Relaxed structures from a DFT study of the aqueous cleavage of the Si-O bond of Si(OSiH3)3-OH (a cluster model of SiO2) by HF with acetic acid; 3 further explicit waters, its parts already together

They can include metastable forms and fragments. Learned potentials proposed many of the starting structures.

The reactants' complex (2 C, 1 F, 21 H, 9 O and 4 Si atoms, singlet), relaxed in B3LYP-D4 in a continuum of water:
37
pbc="F F F"
Si 1.542 -3.512 -1.532
O 1.082 -1.941 -1.741
Si 1.091 -0.384 -1.334
O 2.353 0.393 -1.975
Si 2.996 1.683 -2.778
O 1.2 -0.281 0.301
Si 1.915 0.692 1.449
O -0.274 0.34 -1.853
F -1.788 -3.188 -0.18
C -1.831 3.181 1.762
C -1.738 2.136 0.695
O -0.911 2.443 -0.288
O -2.349 1.067 0.736
O -2.26 -0.641 2.914
O -0.512 -2.186 1.587
O -2.554 -0.801 -1.338
H 2.89 -3.701 -2.119
H 1.576 -3.837 -0.088
H 0.564 -4.373 -2.231
H 4.177 2.158 -2.021
H 3.406 1.248 -4.133
H 1.987 2.763 -2.877
H 3.052 -0.039 2.051
H 0.894 0.989 2.478
H 2.387 1.941 0.81
H -1.143 -0.172 -1.767
H -1.231 -2.767 0.588
H -1.844 4.187 1.32
H -0.928 3.103 2.391
H -2.718 3.015 2.385
H -0.772 1.679 -0.919
H -1.879 -0.198 3.687
H -2.384 0.07 2.247
H -1.134 -1.621 2.127
H 0.112 -1.557 1.169
H -2.611 -0.203 -0.56
H -2.363 -1.688 -0.965

The products' complex (2 C, 1 F, 21 H, 9 O and 4 Si atoms, singlet), relaxed in B3LYP-D4 in a continuum of water:
37
pbc="F F F"
Si -2.988 -1.31 0.849
O -2.74 -0.436 -0.53
Si -2.037 0.701 -1.415
O -1.688 2.037 -0.608
Si -1.951 3.331 0.382
O -0.72 0.16 -2.184
Si -0.013 -1.249 -2.724
O 3.733 0.331 -1.139
F -3.105 1.092 -2.554
C 0.005 0.374 3.12
C 0.331 0.552 1.668
O 0.85 1.727 1.369
O 0.116 -0.301 0.808
O 3.363 -2.265 -0.356
O 1.517 1.882 -1.127
O 0.957 -2.893 0.809
H -4.397 -1.767 0.819
H -2.767 -0.456 2.035
H -2.089 -2.482 0.867
H -3.173 4.038 -0.068
H -0.782 4.23 0.284
H -2.129 2.856 1.771
H -0.347 -1.421 -4.156
H 1.445 -1.107 -2.551
H -0.53 -2.392 -1.94
H 3.576 -0.606 -0.856
H 1.086 1.784 0.374
H -0.87 1.001 3.356
H 0.84 0.72 3.746
H -0.234 -0.674 3.336
H 0.539 -2.004 0.872
H 0.813 1.415 -1.61
H 4.035 -2.524 0.292
H 2.315 1.293 -1.191
H 4.152 0.263 -2.01
H 2.498 -2.511 0.06
H 0.389 -3.39 0.2

An intermediate (2 C, 1 F, 21 H, 9 O and 4 Si atoms, singlet), relaxed in B3LYP-D4 in a continuum of water:
37
pbc="F F F"
Si -0.484 -0.605 -4.22
O 0.169 -0.28 -2.741
Si -0.389 0.339 -1.32
O -0.201 1.953 -0.963
Si -1.228 3.235 -1.235
O -0.96 -0.658 -0.139
Si -2.433 -1.19 0.37
O 1.352 0.063 -0.659
F -1.96 0.614 -1.969
C -0.022 -0.59 3.917
C 0.689 0.174 2.844
O 0.48 1.468 2.857
O 1.4 -0.368 1.989
O 2.269 -2.318 -1.175
O 1.704 2.703 0.929
O 1.374 -3.045 1.287
H -1.608 -1.565 -4.105
H 0.593 -1.21 -5.039
H -0.958 0.637 -4.876
H -0.516 4.427 -0.717
H -2.5 3.068 -0.497
H -1.489 3.407 -2.681
H -3.122 -1.955 -0.697
H -2.195 -2.079 1.531
H -3.288 -0.054 0.792
H 1.73 -0.836 -0.942
H 0.976 1.945 2.102
H 0.39 -1.602 4.008
H -1.086 -0.66 3.635
H 0.035 -0.056 4.876
H 1.986 -3.553 1.84
H 1.642 3.667 1.026
H 1.967 -2.718 -0.318
H 1.134 2.48 0.158
H 1.416 0.058 0.333
H 1.753 -2.762 -1.865
H 1.38 -2.135 1.665

An intermediate (2 C, 1 F, 21 H, 9 O and 4 Si atoms, singlet), relaxed in B3LYP-D4 in a continuum of water:
37
pbc="F F F"
Si -1.891 0.868 -2.596
O -0.785 0.439 -1.445
Si -0.876 -1.014 -0.406
O -2.322 -1.423 -1.118
Si -3.404 -2.658 -1.013
O 0.54 -1.637 -1.011
Si 1.536 -1.311 -2.277
O -0.831 -0.07 0.984
F -1.007 -2.408 0.644
C 2.154 3.838 0.268
C 1.118 2.771 0.098
O 0.456 2.311 1.036
O 0.966 2.351 -1.137
O 1.592 1.387 3.413
O 0.962 -3.002 2.411
O 0.096 -0.705 3.23
H -2.027 -0.143 -3.671
H -1.367 2.118 -3.207
H -3.226 1.167 -2.023
H -4.458 -2.391 -2.021
H -4.028 -2.718 0.332
H -2.766 -3.962 -1.316
H 2.466 -2.459 -2.403
H 2.33 -0.081 -2.042
H 0.78 -1.168 -3.545
H -0.357 -0.475 2.317
H 0.283 1.6 -1.21
H 2.227 4.142 1.319
H 3.125 3.46 -0.087
H 1.89 4.704 -0.36
H -0.516 0.859 0.878
H 2.543 1.249 3.278
H 1.278 1.847 2.601
H 0.327 -2.942 1.661
H 1.842 -3.013 2.003
H 0.774 0.049 3.37
H 0.578 -1.58 3.043
